Relaxed surfaces of ZrGaAl2 (P4/mmm)

Miller indices refer to the conventional cell with roughly a = 4.1 Å, c = 4.1 Å. A slab's termination, or an adsorbate's site, needn't be the most stable one. Unless it was free, the lattice is the bulk crystal's, which may come from another functional.

A (100) slab (8 Al, 4 Ga and 4 Zr atoms), relaxed in r2SCAN with the first 8 atoms held:
16
Lattice="4.075 0 0 0 4.0843 0 0 0 29.2624" pbc="T T F"
Zr 0 0 11.575
Al 2.037 2.042 11.575
Ga 2.037 0 13.612
Al 0 2.042 13.612
Zr 0 0 15.65
Al 2.037 2.042 15.65
Ga 2.037 0 17.687
Al 0 2.042 17.687
Al 2.037 2.042 7.364
Zr 0 0 7.615
Ga 2.037 0 9.497
Al 0 2.042 9.513
Zr 0 0 19.672
Al 2.037 2.042 19.825
Al 0 2.042 21.841
Ga 2.037 0 21.881

A (211) slab (28 Al, 14 Ga and 14 Zr atoms), relaxed in r2SCAN:
56
Lattice="5.7695 0 0 -0.0265 14.1269 0 0 0 26.6497" pbc="T T F"
Al -0.022 11.991 7.519
Zr 2.855 11.841 7.692
Al 1.45 0.127 8.168
Ga 4.315 0.102 8.165
Ga 4.321 7.107 8.234
Al 1.426 7.043 8.295
Al 2.866 2.432 8.99
Al 2.877 9.304 8.963
Zr -0.008 9.442 9.194
Zr 5.744 2.321 9.295
Ga 1.415 4.716 9.788
Al 4.294 4.75 9.752
Ga 1.411 11.794 9.995
Al 4.318 11.778 10.008
Al 5.747 7.021 10.748
Al -0.019 14.091 10.78
Zr 2.866 7.036 10.885
Zr 2.867 14.122 10.867
Al 1.457 2.356 11.647
Al 1.445 9.418 11.64
Ga 4.327 9.408 11.641
Ga 4.317 2.349 11.651
Al 2.879 4.674 12.426
Zr 5.759 4.7 12.508
Zr -0.009 11.765 12.503
Al 2.875 11.771 12.504
Ga 1.439 7.055 13.325
Al 4.324 7.055 13.325
Ga 1.426 14.119 13.325
Al 4.311 14.119 13.325
Al 0.003 2.339 14.146
Zr 2.888 2.346 14.146
Zr 2.889 9.41 14.142
Al -0.001 9.437 14.224
Al 1.433 4.693 15.009
Ga 4.321 4.702 15.009
Al 1.422 11.755 15.003
Ga 4.331 11.762 14.999
Zr 0.012 7.074 15.764
Zr -0.015 14.116 15.783
Al 2.897 0.02 15.87
Al 2.901 7.09 15.901
Al 4.33 2.332 16.641
Ga 1.467 2.317 16.654
Ga 1.463 9.394 16.862
Al 4.354 9.36 16.897
Zr 2.903 11.79 17.354
Zr 2.886 4.669 17.455
Al 0.001 4.806 17.686
Al 0.013 11.679 17.66
Ga 4.326 7.004 18.415
Al 1.452 7.068 18.354
Al 1.428 13.983 18.482
Ga 4.333 14.009 18.485
Zr 0.023 2.27 18.958
Al 2.9 2.119 19.131

A (001) slab (8 Al, 4 Ga and 4 Zr atoms), relaxed in r2SCAN with the first 8 atoms held:
16
Lattice="4.075 0 0 0 4.075 0 0 0 29.2952" pbc="T T F"
Zr 0 0 11.584
Ga 2.037 2.037 11.584
Al 2.037 0 13.627
Al 0 2.037 13.627
Zr 0 0 15.669
Ga 2.037 2.037 15.669
Al 2.037 0 17.711
Al 0 2.037 17.711
Ga 2.037 2.037 7.393
Zr 0 0 7.606
Al 2.037 0 9.51
Al 0 2.037 9.51
Zr 0 0 19.738
Ga 2.037 2.037 19.765
Al 2.037 0 21.879
Al 0 2.037 21.879

A (311) slab (18 Al, 9 Ga and 9 Zr atoms), relaxed in r2SCAN with the first 16 atoms held:
36
Lattice="5.7695 0 0 2.8649 9.5656 0 0 0 26.0602" pbc="T T F"
Al 1.446 1.299 11.187
Ga 4.33 1.299 11.187
Zr 2.878 6.082 11.187
Al 5.763 6.082 11.187
Al 2.885 3.472 12.416
Zr 5.77 3.472 12.416
Ga 4.317 8.255 12.416
Al 7.202 8.255 12.416
Zr 2.891 0.862 13.645
Al 5.776 0.862 13.645
Al 4.324 5.645 13.645
Ga 7.209 5.645 13.645
Al 1.446 3.035 14.873
Ga 4.33 3.035 14.873
Zr 2.878 7.818 14.873
Al 5.763 7.818 14.873
Ga 7.108 9.293 7.402
Al 4.385 9.175 7.464
Al 2.886 1.855 8.618
Ga 4.324 6.58 8.617
Al 7.163 6.545 8.679
Zr 5.768 1.668 8.851
Ga 1.425 3.958 9.748
Al 4.328 4.008 9.709
Al 2.877 8.616 9.85
Zr 5.763 8.717 10.06
Ga 1.476 0.396 16.09
Al 4.316 0.39 16.08
Zr 5.78 5.221 16.067
Al 2.894 5.245 16.324
Zr 2.9 2.53 17.213
Al 5.781 2.627 17.369
Al 4.365 7.311 17.493
Ga 7.186 7.334 17.489
Zr 2.881 9.554 18.359
Al 5.758 9.452 18.545

A (311) slab (18 Al, 9 Ga and 9 Zr atoms), relaxed in r2SCAN:
36
Lattice="5.7695 0 0 2.8649 9.5656 0 0 0 24.8313" pbc="T T F"
Ga 7.212 9.145 7.436
Al 5.76 4.494 7.527
Al 4.287 9.069 7.478
Zr 2.862 4.328 7.667
Al 2.888 1.624 8.473
Al 7.197 6.612 8.54
Ga 4.297 6.55 8.581
Zr 5.773 1.745 8.743
Ga 1.421 3.915 9.941
Al 2.86 8.67 9.899
Al 4.32 3.894 9.954
Zr 5.748 8.667 10.029
Al 5.759 6.06 11.128
Al 1.452 1.311 11.158
Ga 4.345 1.301 11.16
Zr 2.87 6.072 11.221
Al 2.885 3.472 12.416
Zr 5.77 3.472 12.416
Ga 4.317 8.255 12.416
Al 7.202 8.255 12.416
Zr 2.899 0.872 13.61
Al 5.78 0.883 13.704
Al 4.317 5.633 13.673
Ga 7.194 5.643 13.671
Zr 2.887 7.842 14.802
Al 1.449 3.05 14.877
Ga 4.349 3.028 14.89
Al 5.774 7.839 14.932
Zr 5.766 5.199 16.088
Al 4.342 0.332 16.291
Ga 1.473 0.394 16.25
Al 2.881 5.32 16.359
Zr 2.908 2.616 17.164
Al 5.779 2.45 17.305
Al 4.347 7.441 17.354
Ga 7.192 7.365 17.396
